Relaxed structures from a DFT study of N on O's site in amorphous In-Zn oxide (In:Zn = 1:5)

They can include metastable forms and reference structures, such as a clean host or a free molecule. Learned potentials proposed many of the starting structures, and made any amorphous part.

A periodic cell (In12NO77Zn60, charge +1), relaxed in r2SCAN:
150
Lattice="12.2896 0 0 0 12.2896 0 0 0 12.2896" pbc="T T T"
Zn 9.534 5.056 0.041
Zn 5.679 0.245 0.253
Zn 6.877 3.301 0.304
O 0.756 8.068 0.307
O 3.737 0.44 0.376
O 0.53 1.32 0.605
Zn 11.206 8.817 0.647
O 7.118 1.406 0.743
O 10.433 6.946 0.723
O 9.262 9.712 0.741
Zn 2.426 1.809 0.818
Zn 2.439 5.009 0.902
O 6.625 7.387 0.985
O 6.479 10.849 1.027
O 10.029 0.787 1.086
O 5.852 4.635 1.3
Zn 4.674 7.842 1.278
Zn 2.81 11.274 1.315
Zn 7.669 8.978 1.427
O 0.688 5.594 1.537
O 11.772 10.568 1.713
N 2.88 3.352 1.802
Zn 9.932 11.206 1.804
O 8.705 5.101 1.936
O 3.342 6.579 1.926
Zn 1.464 7.37 1.94
Zn 11.558 1.62 2.117
Zn 8.246 0.904 2.225
Zn 7.002 5.962 2.295
Zn 4.756 3.473 2.394
Zn 10.149 6.721 2.562
O 4.748 9.142 2.75
Zn 6.18 10.575 2.889
O 2.011 3.152 3.031
O 11.17 3.332 3.079
Zn 0.46 4.525 3.113
O 2.765 11.231 3.17
O 1.31 8.63 3.383
O 7.44 9.05 3.351
O 9.025 11.713 3.442
O 4.841 1.836 3.501
Zn 12.052 9.834 3.506
O 8.216 2.157 3.683
In 9.236 4.01 3.654
O 10.519 8.587 3.687
Zn 3.097 9.333 3.665
O 12.276 0.97 3.792
Zn 3.451 6.001 3.814
Zn 4.19 0.025 4.002
Zn 5.696 8.126 4.101
Zn 9.05 9.833 4.101
O 4.504 4.466 4.208
O 10.305 5.79 4.217
Zn 1.353 12.114 4.304
O 6.781 6.461 4.407
O 5.972 11.737 4.367
O 1.53 5.57 4.474
Zn 6.483 1.528 4.597
In 3.264 2.734 4.739
Zn 11.748 2.508 4.816
Zn 9.233 0.731 4.88
Zn 1.604 7.511 4.933
O 3.588 7.711 4.93
Zn 10.872 7.44 5.22
O 2.861 0.676 5.305
O 0.123 10.728 5.264
In 6.118 4.75 5.558
O 8.252 4.099 5.746
O 5.942 9.019 5.909
O 10.589 1.492 6.029
In 7.699 7.824 6.018
O 8.591 9.801 5.997
O 7.71 0.685 6.09
O 5.767 2.697 6.143
O 11.544 4.024 6.158
O 0.236 7.439 6.27
In 6.691 11.075 6.283
Zn 11.634 12.179 6.333
O 2.258 3.411 6.449
Zn 9.839 5.117 6.353
In 0.926 5.213 6.476
O 9.542 7.048 6.615
Zn 0.617 9.392 6.631
Zn 4.204 8.619 6.674
O 2.605 9.769 6.756
Zn 2.784 11.754 6.927
O 5.033 5.657 7.099
In 7.771 2.482 7.238
O 4.83 11.892 7.209
O 1.016 0.435 7.48
Zn 4.973 1.502 7.511
Zn 10.932 2.778 7.59
Zn 3.606 4.535 7.59
Zn 9.377 10.184 7.729
O 10.634 11.599 7.952
O 7.313 7.334 8.103
In 1.814 2.205 8.232
O 1.981 5.417 8.236
O 7.45 10.698 8.296
O 10.062 5 8.446
O 0.409 9.706 8.55
O 3.864 2.818 8.626
O 7.149 4.145 8.644
O 6.552 1.454 8.728
O 9.386 2.301 8.654
Zn 6.159 5.834 8.664
O 4.764 9.033 8.659
In 9.259 6.892 8.837
Zn 2.371 9.526 8.763
Zn 6.722 8.998 8.906
Zn 0.184 11.596 8.921
O 0.052 3.113 8.958
Zn 4.69 11.025 8.966
O 9.801 8.861 9.198
O 2.776 11.438 9.189
Zn 9.981 0.567 9.26
Zn 11.639 4.905 9.581
Zn 7.092 12.14 9.598
Zn 6.018 2.986 9.692
Zn 8.791 4.01 9.758
Zn 11.778 8.587 9.812
Zn 1.837 6.264 9.945
O 2.455 8.081 10.011
O 12.156 6.684 10.186
Zn 4.37 7.873 10.236
O 11.711 0.468 10.392
O 5.582 6.394 10.486
O 2.078 1.889 10.557
Zn 3.382 3.294 10.606
O 8.762 12.116 10.638
O 8.685 6.011 10.721
O 5.505 11.62 10.659
O 7.266 9.006 10.831
Zn 2.92 0.004 10.879
In 9.152 10.021 10.945
In 0.034 2.4 11.062
O 11.276 9.944 11.209
O 5.213 3.286 11.331
O 2.916 5.11 11.272
Zn 7.252 7.075 11.42
O 11.399 4.247 11.474
O 8.572 3.293 11.585
Zn 2.165 8.999 11.729
Zn 5.757 9.97 11.739
Zn 8.856 1.37 11.894
Zn 4.91 5.204 11.875
O 4.184 8.863 11.988
O 1.853 10.924 11.999
Zn 12.081 6.209 12.171
In 12.16 11.63 12.184

A periodic cell (In12NO77Zn60, charge +1), relaxed in HSE06:
150
Lattice="12.2896 0 0 0 12.2896 0 0 0 12.2896" pbc="T T T"
Zn 9.535 5.055 0.039
Zn 5.686 0.223 0.282
Zn 6.87 3.287 0.32
O 0.754 8.079 0.3
O 3.766 0.417 0.417
O 0.472 1.286 0.622
Zn 11.203 8.823 0.649
Zn 2.411 1.848 0.677
O 10.436 6.935 0.736
O 9.26 9.714 0.732
O 7.112 1.402 0.758
Zn 2.451 4.992 0.872
O 6.634 7.388 0.982
O 6.477 10.822 1.046
O 9.984 0.803 1.121
O 5.843 4.627 1.284
Zn 4.682 7.851 1.282
Zn 7.657 8.999 1.427
Zn 2.809 11.312 1.352
O 0.7 5.582 1.494
O 11.759 10.577 1.709
N 2.86 3.326 1.785
Zn 9.923 11.215 1.799
O 8.703 5.083 1.944
O 3.352 6.57 1.911
Zn 1.481 7.354 1.911
Zn 11.556 1.604 2.14
Zn 8.257 0.93 2.246
Zn 7.001 5.947 2.259
Zn 4.728 3.472 2.374
Zn 10.136 6.732 2.576
O 4.753 9.128 2.766
Zn 6.179 10.56 2.916
O 2.02 3.17 2.999
O 11.163 3.335 3.096
Zn 0.464 4.517 3.066
O 2.772 11.233 3.209
O 1.321 8.632 3.344
O 7.443 9.042 3.356
O 4.842 1.848 3.517
Zn 12.056 9.821 3.493
O 9.033 11.71 3.456
O 8.209 2.174 3.704
In 9.236 4.013 3.661
O 10.514 8.585 3.684
Zn 3.102 9.333 3.671
O 12.284 0.977 3.819
Zn 3.443 5.998 3.804
Zn 4.187 0.044 4.03
Zn 5.705 8.125 4.12
Zn 9.041 9.835 4.111
O 4.508 4.469 4.205
O 10.277 5.788 4.23
Zn 1.36 12.121 4.326
O 1.509 5.591 4.438
O 5.966 11.738 4.385
O 6.783 6.464 4.455
Zn 6.475 1.537 4.622
In 3.253 2.744 4.686
Zn 11.732 2.513 4.824
Zn 9.213 0.739 4.891
Zn 1.596 7.524 4.892
O 3.58 7.708 4.936
Zn 10.848 7.446 5.224
O 2.862 0.714 5.332
O 0.125 10.718 5.256
In 6.111 4.747 5.562
O 8.245 4.095 5.753
O 5.946 9.027 5.923
O 10.586 1.49 6.035
In 7.692 7.824 6.034
O 8.582 9.787 6.005
O 7.7 0.687 6.109
O 5.782 2.71 6.171
O 11.544 4.034 6.175
O 0.237 7.449 6.238
O 2.227 3.462 6.349
In 6.686 11.08 6.292
Zn 11.619 12.165 6.322
Zn 9.823 5.123 6.35
In 0.896 5.26 6.426
O 9.533 7.052 6.626
Zn 0.626 9.397 6.635
Zn 4.205 8.63 6.674
O 2.609 9.773 6.767
Zn 2.807 11.749 6.937
O 5.035 5.612 7.12
In 7.767 2.487 7.24
O 4.836 11.909 7.227
O 1.016 0.415 7.456
Zn 4.971 1.526 7.546
Zn 10.919 2.79 7.593
Zn 3.565 4.538 7.561
Zn 9.372 10.179 7.736
O 10.637 11.589 7.949
In 1.746 2.241 8.03
O 7.322 7.331 8.108
O 1.931 5.405 8.196
O 7.446 10.699 8.288
O 10.092 5.014 8.45
O 9.386 2.293 8.647
O 3.71 2.767 8.572
O 7.194 4.15 8.647
O 0.41 9.7 8.55
O 6.556 1.463 8.741
Zn 6.177 5.822 8.664
O 4.772 9.038 8.665
In 9.26 6.889 8.838
Zn 2.367 9.538 8.773
Zn 6.728 8.999 8.906
Zn 0.189 11.593 8.916
O 0.084 3.063 8.963
Zn 4.681 11.025 8.974
O 9.797 8.849 9.209
O 2.771 11.446 9.215
Zn 9.998 0.56 9.262
Zn 11.666 4.886 9.582
Zn 7.096 12.132 9.596
Zn 6.184 2.979 9.774
Zn 8.845 4.019 9.754
Zn 11.776 8.585 9.816
Zn 1.848 6.271 9.912
O 2.464 8.083 10.006
O 12.171 6.673 10.184
Zn 4.376 7.878 10.238
O 11.732 0.456 10.393
Zn 3.397 3.303 10.517
O 5.594 6.398 10.477
O 8.772 12.109 10.632
O 8.699 6.02 10.719
O 5.516 11.617 10.659
O 7.28 9.017 10.828
O 2.128 1.916 10.851
Zn 2.94 12.287 10.912
In 9.159 10.022 10.95
In 0.053 2.374 11.073
O 2.93 5.11 11.237
O 11.272 9.95 11.21
O 5.217 3.287 11.3
O 11.388 4.202 11.446
Zn 7.255 7.086 11.409
O 8.542 3.281 11.563
Zn 2.177 8.998 11.73
Zn 5.762 9.972 11.736
Zn 4.909 5.19 11.842
Zn 8.841 1.359 11.909
O 4.195 8.854 11.985
O 1.863 10.918 12.032
Zn 12.077 6.227 12.16
In 12.182 11.613 12.184

A periodic cell (In12NO77Zn60, net moment 1 μB), relaxed in r2SCAN:
150
Lattice="12.2896 0 0 0 12.2896 0 0 0 12.2896" pbc="T T T"
Zn 9.566 5.112 0.034
Zn 5.792 0.106 0.109
O 3.9 0.488 0.155
Zn 6.839 3.293 0.315
O 0.824 8.02 0.344
O 0.391 1.483 0.607
O 10.525 6.915 0.636
Zn 11.266 8.781 0.566
O 7.121 1.34 0.686
O 9.234 9.555 0.698
O 9.951 0.566 0.936
Zn 2.484 4.965 0.999
O 6.584 7.26 0.973
O 6.55 10.754 0.983
Zn 4.65 7.719 1.245
Zn 2.855 11.65 1.294
N 3.003 3.139 1.408
Zn 7.639 8.839 1.41
O 0.72 5.503 1.645
O 6.091 4.296 1.729
O 11.713 10.495 1.677
Zn 9.838 11.039 1.767
Zn 11.197 1.591 1.976
O 8.821 5.246 2.009
O 3.343 6.519 2.014
Zn 1.468 7.309 2.006
Zn 8.166 0.803 2.2
Zn 1.555 2.107 2.172
Zn 6.997 5.873 2.331
Zn 4.626 3.419 2.488
Zn 10.19 6.762 2.492
O 4.803 9.078 2.682
Zn 6.186 10.533 2.846
O 11.011 3.148 3.05
O 2.853 11.246 3.109
O 0.362 0.851 3.179
O 7.462 9.024 3.334
Zn 0.169 4.824 3.391
O 1.33 8.639 3.406
O 9.066 11.701 3.417
Zn 3.124 9.325 3.486
Zn 12.033 9.777 3.452
O 4.682 1.822 3.634
O 8.194 2.108 3.627
In 9.24 4.007 3.668
O 10.508 8.519 3.656
O 1.397 3.2 3.828
Zn 3.419 6.023 3.928
O 10.727 5.702 4.039
Zn 5.69 8.102 4.105
Zn 9.074 9.807 4.074
Zn 4.188 12.279 4.13
O 4.388 4.428 4.284
O 6.024 11.753 4.302
Zn 1.362 11.974 4.274
O 6.798 6.442 4.405
Zn 6.498 1.525 4.534
Zn 12.083 2.355 4.56
O 1.556 5.772 4.613
Zn 9.303 0.794 4.828
In 3.148 2.739 4.897
O 3.66 7.795 4.92
Zn 1.685 7.68 5.086
Zn 10.942 7.338 5.181
O 0.081 10.769 5.208
O 2.771 0.62 5.35
In 6.128 4.707 5.484
O 8.316 4.103 5.689
O 10.869 1.495 5.769
O 5.998 9.032 5.886
In 7.737 7.804 5.989
O 8.66 9.772 5.965
O 7.835 0.657 6.082
O 5.906 2.661 6.091
O 11.56 4.132 6.239
In 6.778 11.063 6.219
O 0.214 7.563 6.318
Zn 11.724 12.192 6.411
Zn 9.852 5.047 6.494
O 9.563 6.973 6.528
O 2.26 3.458 6.636
In 0.963 5.258 6.562
Zn 4.229 8.69 6.648
Zn 0.546 9.475 6.64
O 2.568 9.795 6.727
O 5.095 5.635 7.023
Zn 2.754 11.784 6.988
O 4.886 11.837 7.111
In 7.793 2.462 7.252
Zn 5.037 1.435 7.401
Zn 11.11 2.717 7.493
O 1.02 0.53 7.59
Zn 3.663 4.566 7.643
Zn 9.411 10.207 7.701
O 10.621 11.662 7.931
O 7.367 7.321 8.07
O 2.153 5.685 8.184
O 7.482 10.637 8.238
In 1.968 2.251 8.418
O 9.502 2.316 8.521
O 4.053 2.767 8.489
O 9.979 5.017 8.525
O 0.381 9.819 8.546
Zn 6.229 5.801 8.564
O 4.766 9.012 8.602
O 6.58 1.407 8.711
O 7.091 4.059 8.685
Zn 2.343 9.564 8.712
In 9.279 6.921 8.888
Zn 6.717 8.962 8.876
Zn 4.757 11.011 8.902
O 0.128 3.191 8.981
Zn 0.155 11.676 8.986
O 2.861 11.448 9.119
O 9.819 8.888 9.169
Zn 10.011 0.625 9.284
Zn 7.155 12.091 9.511
Zn 5.754 2.904 9.602
Zn 11.593 4.914 9.593
Zn 8.718 4.007 9.788
Zn 11.794 8.65 9.794
Zn 1.731 6.389 9.91
O 2.367 8.224 10.034
O 12.061 6.742 10.124
Zn 4.276 7.894 10.173
O 5.475 6.371 10.32
O 11.72 0.547 10.419
O 2.17 1.878 10.547
O 5.633 11.463 10.581
O 8.788 12.078 10.588
O 8.615 5.989 10.731
O 7.272 8.895 10.789
Zn 2.819 12.258 10.824
In 9.136 9.979 10.935
In 0.163 2.494 11.073
Zn 4.384 5.015 11.117
O 11.278 9.996 11.203
O 5.177 3.287 11.375
O 2.57 5.356 11.354
Zn 7.106 6.953 11.395
O 11.426 4.31 11.493
O 8.573 3.285 11.61
Zn 5.779 9.849 11.718
Zn 8.8 1.351 11.831
Zn 2.174 9.08 11.805
Zn 3.464 2.4 11.973
O 4.187 8.789 11.973
O 1.815 11.022 12.068
Zn 12.199 6.145 12.184
In 12.092 11.722 12.245

A periodic cell (In12NO77Zn60, net moment 1 μB), relaxed in HSE06:
150
Lattice="12.2896 0 0 0 12.2896 0 0 0 12.2896" pbc="T T T"
Zn 9.562 5.107 0.041
Zn 5.77 0.122 0.126
O 3.876 0.533 0.172
Zn 6.823 3.289 0.312
O 0.831 8.009 0.352
O 0.369 1.445 0.578
Zn 11.266 8.773 0.566
O 7.104 1.351 0.691
O 10.534 6.903 0.651
O 9.229 9.573 0.687
O 9.897 0.591 0.962
Zn 2.528 5.015 0.957
O 6.602 7.282 0.978
O 6.512 10.765 0.998
Zn 4.671 7.737 1.254
Zn 2.86 11.643 1.289
N 3.004 3.127 1.409
Zn 7.633 8.877 1.417
O 0.759 5.469 1.633
O 6.054 4.344 1.676
O 11.716 10.498 1.664
Zn 9.849 11.054 1.758
Zn 11.204 1.579 1.955
O 8.824 5.234 2.037
O 3.368 6.519 2.019
Zn 1.477 7.29 2.007
Zn 8.19 0.839 2.2
Zn 1.548 2.075 2.163
Zn 7.006 5.872 2.315
Zn 4.642 3.459 2.521
Zn 10.184 6.753 2.506
O 4.807 9.073 2.701
Zn 6.182 10.532 2.868
O 11 3.127 3.045
O 2.876 11.247 3.106
O 0.36 0.817 3.161
O 7.462 9.034 3.341
Zn 0.185 4.804 3.385
O 1.339 8.632 3.394
Zn 12.035 9.762 3.444
O 9.081 11.695 3.42
Zn 3.13 9.326 3.504
O 4.668 1.846 3.646
O 8.189 2.121 3.638
In 9.261 4.005 3.686
O 10.505 8.519 3.657
O 1.387 3.18 3.826
Zn 3.429 6.032 3.941
O 10.748 5.688 4.035
Zn 4.187 0.013 4.138
Zn 5.702 8.109 4.122
Zn 9.072 9.812 4.087
O 4.391 4.433 4.312
O 6.019 11.765 4.316
Zn 1.378 11.965 4.267
O 6.799 6.447 4.436
Zn 6.498 1.531 4.543
Zn 12.081 2.305 4.52
O 1.569 5.764 4.616
Zn 9.291 0.793 4.83
In 3.123 2.746 4.886
O 3.66 7.802 4.929
Zn 1.682 7.669 5.071
Zn 10.936 7.324 5.181
O 0.096 10.764 5.204
O 2.767 0.629 5.353
In 6.133 4.711 5.498
O 8.318 4.107 5.686
O 10.878 1.486 5.761
O 6.005 9.041 5.898
In 7.735 7.811 6
O 8.647 9.768 5.973
O 7.833 0.655 6.092
O 5.929 2.672 6.098
In 6.774 11.071 6.224
O 11.546 4.164 6.272
O 0.216 7.565 6.301
Zn 11.728 12.184 6.405
Zn 9.834 5.058 6.52
In 0.962 5.246 6.546
O 9.551 6.982 6.528
O 2.252 3.446 6.628
Zn 0.55 9.467 6.642
Zn 4.232 8.708 6.651
O 2.568 9.794 6.739
O 5.1 5.611 7.036
Zn 2.752 11.78 6.988
O 4.883 11.841 7.112
In 7.794 2.459 7.255
Zn 5.047 1.439 7.389
Zn 11.111 2.713 7.477
O 1.026 0.529 7.592
Zn 3.651 4.553 7.63
Zn 9.4 10.204 7.707
O 10.624 11.65 7.92
O 7.373 7.328 8.071
O 2.134 5.66 8.168
O 7.473 10.649 8.234
In 1.95 2.254 8.408
O 9.499 2.31 8.502
O 4.03 2.747 8.478
O 9.963 5.035 8.548
O 0.376 9.805 8.549
Zn 6.242 5.804 8.561
O 4.774 9.025 8.61
O 6.584 1.406 8.703
O 7.087 4.055 8.684
Zn 2.334 9.569 8.722
In 9.264 6.926 8.903
Zn 6.724 8.972 8.874
Zn 4.744 11.017 8.901
O 0.117 3.17 8.983
Zn 0.152 11.667 8.971
O 2.853 11.446 9.132
O 9.81 8.881 9.182
Zn 10.009 0.616 9.266
Zn 7.144 12.091 9.518
Zn 5.739 2.896 9.576
Zn 11.581 4.901 9.602
Zn 8.703 4.016 9.793
Zn 11.791 8.63 9.794
Zn 1.745 6.378 9.896
O 2.378 8.212 10.029
O 12.082 6.722 10.135
Zn 4.287 7.911 10.174
O 5.498 6.395 10.315
O 11.711 0.52 10.417
O 2.141 1.877 10.532
O 5.612 11.488 10.586
O 8.787 12.077 10.578
O 8.616 6.007 10.742
O 7.28 8.927 10.788
Zn 2.817 12.268 10.831
In 9.145 9.989 10.937
In 0.137 2.463 11.058
Zn 4.448 5.033 11.117
O 11.278 9.983 11.205
O 2.621 5.33 11.325
O 5.168 3.277 11.352
Zn 7.117 6.99 11.398
O 11.431 4.279 11.493
O 8.565 3.291 11.609
Zn 5.779 9.872 11.713
Zn 8.773 1.351 11.831
Zn 2.181 9.057 11.803
Zn 3.442 2.431 11.915
O 4.196 8.791 11.975
O 1.831 11.007 12.065
Zn 12.195 6.128 12.194
In 12.119 11.692 12.228

A periodic cell (In12NO77Zn60, charge -1), relaxed in r2SCAN:
150
Lattice="12.2896 0 0 0 12.2896 0 0 0 12.2896" pbc="T T T"
Zn 9.578 5.119 0.033
Zn 5.817 0.082 0.092
O 3.929 0.436 0.121
Zn 6.856 3.298 0.349
O 0.82 8.042 0.329
O 0.345 1.454 0.581
O 10.509 6.946 0.613
Zn 11.262 8.795 0.562
O 7.122 1.33 0.676
O 9.224 9.563 0.693
O 9.915 0.573 0.957
Zn 2.373 4.916 1.028
O 6.574 7.237 0.971
O 6.555 10.728 0.974
Zn 4.634 7.697 1.242
Zn 2.853 11.672 1.286
N 2.987 3.142 1.393
Zn 7.637 8.82 1.399
O 0.638 5.575 1.683
O 11.705 10.5 1.669
Zn 9.83 11.043 1.766
O 6.21 4.211 1.869
Zn 11.202 1.593 1.964
O 8.861 5.258 1.995
O 3.314 6.521 2.006
Zn 1.456 7.333 2.003
Zn 8.172 0.815 2.199
Zn 1.571 2.135 2.174
Zn 7.024 5.866 2.332
Zn 4.602 3.398 2.419
Zn 10.244 6.742 2.48
O 4.811 9.068 2.67
Zn 6.193 10.525 2.838
O 10.99 3.138 3.05
O 2.862 11.25 3.098
O 0.357 0.848 3.162
O 7.466 9.012 3.323
Zn 0.169 4.811 3.415
O 1.336 8.666 3.407
Zn 12.034 9.795 3.448
O 9.064 11.686 3.426
Zn 3.135 9.33 3.476
O 8.2 2.093 3.642
O 4.698 1.824 3.666
In 9.226 4.005 3.656
O 10.526 8.52 3.655
O 1.345 3.207 3.907
Zn 3.412 6.019 3.905
Zn 4.193 -0.001 4.122
O 10.718 5.7 4.059
Zn 5.693 8.098 4.101
Zn 9.078 9.79 4.068
O 4.375 4.433 4.287
O 6.026 11.735 4.298
Zn 1.368 11.988 4.257
O 6.811 6.45 4.415
Zn 6.493 1.538 4.533
Zn 12.064 2.322 4.555
O 1.561 5.795 4.62
Zn 9.297 0.781 4.831
In 3.133 2.748 4.872
O 3.667 7.802 4.912
Zn 1.688 7.694 5.082
Zn 10.949 7.339 5.185
O 0.084 10.784 5.204
O 2.768 0.616 5.346
In 6.118 4.704 5.461
O 8.322 4.111 5.681
O 10.852 1.499 5.78
O 6.001 9.029 5.887
In 7.736 7.794 5.996
O 8.66 9.762 5.959
O 7.834 0.651 6.091
O 5.928 2.672 6.108
In 6.779 11.06 6.211
O 11.564 4.15 6.271
O 0.217 7.586 6.318
Zn 11.73 12.202 6.408
Zn 9.857 5.056 6.488
O 9.569 6.982 6.542
In 0.989 5.241 6.555
Zn 4.229 8.684 6.642
Zn 0.548 9.49 6.631
O 2.294 3.455 6.654
O 2.575 9.804 6.721
O 5.111 5.643 7.018
Zn 2.761 11.795 6.98
O 4.895 11.85 7.116
In 7.808 2.472 7.247
Zn 5.052 1.449 7.41
Zn 11.124 2.726 7.505
O 1.025 0.545 7.587
Zn 3.684 4.57 7.642
Zn 9.413 10.202 7.691
O 10.62 11.658 7.918
O 7.368 7.316 8.078
O 2.174 5.706 8.173
O 7.485 10.628 8.229
In 1.991 2.255 8.431
O 9.512 2.315 8.521
O 4.079 2.78 8.509
O 9.98 5.016 8.531
O 0.386 9.831 8.54
Zn 6.228 5.794 8.571
O 4.764 9.005 8.598
O 6.598 1.417 8.718
O 7.113 4.066 8.677
Zn 2.348 9.571 8.701
In 9.284 6.92 8.895
Zn 6.715 8.96 8.876
Zn 4.761 11.01 8.898
O 0.148 3.201 8.989
Zn 0.162 11.685 8.977
O 2.868 11.454 9.109
O 9.814 8.892 9.166
Zn 10.022 0.623 9.278
Zn 7.17 12.092 9.492
Zn 5.784 2.919 9.616
Zn 11.597 4.917 9.593
Zn 8.726 4.007 9.795
Zn 11.792 8.665 9.786
Zn 1.716 6.399 9.896
O 2.363 8.234 10.022
O 12.046 6.758 10.104
Zn 4.265 7.874 10.163
O 5.444 6.34 10.324
O 11.727 0.554 10.394
O 2.196 1.884 10.554
O 5.664 11.435 10.563
O 8.795 12.076 10.581
O 8.608 5.986 10.733
O 7.271 8.872 10.787
Zn 2.812 12.267 10.817
In 9.126 9.976 10.933
In 0.192 2.502 11.08
Zn 4.312 4.99 11.136
O 11.268 10.007 11.194
O 5.229 3.325 11.383
O 2.516 5.39 11.368
Zn 7.082 6.927 11.387
O 11.439 4.323 11.492
O 8.587 3.283 11.613
Zn 5.774 9.829 11.712
Zn 8.8 1.351 11.825
Zn 2.179 9.088 11.797
Zn 3.532 2.378 12.03
O 4.186 8.772 11.963
O 1.81 11.025 12.059
Zn 12.195 6.169 12.179
In 12.09 11.727 12.231

A periodic cell (In12NO77Zn60, charge -1), relaxed in HSE06:
150
Lattice="12.2896 0 0 0 12.2896 0 0 0 12.2896" pbc="T T T"
Zn 9.575 5.116 0.038
Zn 5.814 0.076 0.099
O 3.927 0.435 0.125
Zn 6.836 3.287 0.336
O 0.816 8.047 0.332
O 0.339 1.433 0.56
O 10.508 6.939 0.623
Zn 11.257 8.796 0.559
O 7.114 1.328 0.678
O 9.22 9.577 0.683
O 9.889 0.595 0.974
Zn 2.378 4.926 1.016
O 6.583 7.245 0.972
O 6.532 10.72 0.983
Zn 4.643 7.709 1.247
Zn 2.86 11.651 1.278
N 2.988 3.151 1.39
Zn 7.63 8.843 1.4
O 0.643 5.574 1.682
O 11.707 10.512 1.66
O 6.189 4.224 1.841
Zn 9.838 11.057 1.755
Zn 11.216 1.59 1.95
O 8.86 5.248 2.022
O 3.324 6.527 2.011
Zn 1.467 7.33 1.993
Zn 8.191 0.844 2.202
Zn 1.568 2.157 2.168
Zn 7.026 5.857 2.315
Zn 4.598 3.402 2.431
Zn 10.237 6.738 2.491
O 4.814 9.059 2.687
Zn 6.191 10.515 2.855
O 10.984 3.129 3.048
O 0.377 0.854 3.148
O 2.883 11.25 3.095
O 7.468 9.012 3.325
Zn 0.174 4.813 3.414
O 1.345 8.662 3.399
Zn 12.039 9.781 3.441
O 9.078 11.683 3.426
Zn 3.141 9.33 3.496
O 4.694 1.838 3.69
O 8.201 2.105 3.651
In 9.242 4.005 3.673
O 10.524 8.523 3.654
O 1.346 3.208 3.914
Zn 3.416 6.018 3.908
Zn 4.195 0.013 4.131
O 10.725 5.692 4.063
Zn 5.7 8.098 4.117
Zn 9.073 9.793 4.075
Zn 1.385 11.991 4.244
O 4.378 4.433 4.309
O 6.026 11.739 4.306
O 6.81 6.45 4.444
Zn 6.497 1.542 4.546
Zn 12.062 2.302 4.529
O 1.568 5.786 4.63
Zn 9.288 0.782 4.835
In 3.125 2.753 4.87
O 3.667 7.803 4.921
Zn 1.687 7.682 5.069
Zn 10.941 7.337 5.187
O 0.101 10.791 5.194
O 2.767 0.626 5.349
In 6.118 4.707 5.472
O 8.325 4.112 5.679
O 10.864 1.49 5.772
O 6.009 9.035 5.896
In 7.733 7.797 6.005
O 8.65 9.756 5.963
O 7.829 0.652 6.097
O 5.949 2.683 6.116
In 6.777 11.064 6.212
O 11.556 4.17 6.294
O 0.218 7.599 6.298
Zn 11.739 12.199 6.407
Zn 9.844 5.065 6.505
In 0.991 5.221 6.543
O 9.558 6.989 6.542
O 2.286 3.44 6.649
Zn 4.234 8.695 6.644
Zn 0.555 9.491 6.627
O 2.578 9.805 6.727
O 5.115 5.62 7.03
Zn 2.764 11.792 6.979
O 4.898 11.851 7.113
In 7.807 2.471 7.253
Zn 5.066 1.45 7.403
Zn 11.127 2.723 7.496
O 1.033 0.547 7.594
Zn 3.672 4.559 7.632
Zn 9.406 10.201 7.694
O 10.624 11.651 7.91
O 7.372 7.318 8.078
O 2.153 5.681 8.16
O 7.479 10.635 8.221
In 1.981 2.256 8.431
O 9.511 2.309 8.503
O 4.061 2.763 8.497
O 9.969 5.031 8.546
O 0.381 9.825 8.538
Zn 6.235 5.795 8.572
O 4.773 9.009 8.603
O 6.603 1.417 8.714
O 7.109 4.061 8.678
Zn 2.339 9.58 8.704
In 9.271 6.922 8.904
Zn 6.722 8.965 8.873
Zn 4.755 11.008 8.894
O 0.145 3.186 8.992
Zn 0.16 11.683 8.967
O 2.869 11.453 9.116
O 9.803 8.884 9.176
Zn 10.026 0.617 9.267
Zn 7.168 12.091 9.492
Zn 5.767 2.914 9.597
Zn 11.585 4.906 9.603
Zn 8.712 4.016 9.799
Zn 11.785 8.657 9.781
Zn 1.72 6.397 9.883
O 2.369 8.23 10.01
O 12.053 6.747 10.108
Zn 4.269 7.881 10.162
O 5.449 6.347 10.322
O 11.725 0.541 10.396
O 2.183 1.884 10.546
O 5.663 11.442 10.559
O 8.798 12.074 10.574
O 8.606 5.997 10.737
O 7.279 8.888 10.784
Zn 2.812 12.274 10.819
In 9.13 9.982 10.933
In 0.187 2.484 11.071
Zn 4.327 4.999 11.143
O 11.263 10.005 11.192
O 5.216 3.32 11.364
O 2.532 5.404 11.361
Zn 7.08 6.946 11.384
O 11.447 4.298 11.493
O 8.58 3.287 11.613
Zn 5.774 9.837 11.703
Zn 8.786 1.35 11.828
Zn 2.181 9.073 11.786
Zn 3.526 2.376 12.031
O 4.19 8.773 11.963
O 1.815 11.015 12.053
Zn 12.19 6.168 12.183
In 12.109 11.709 12.218
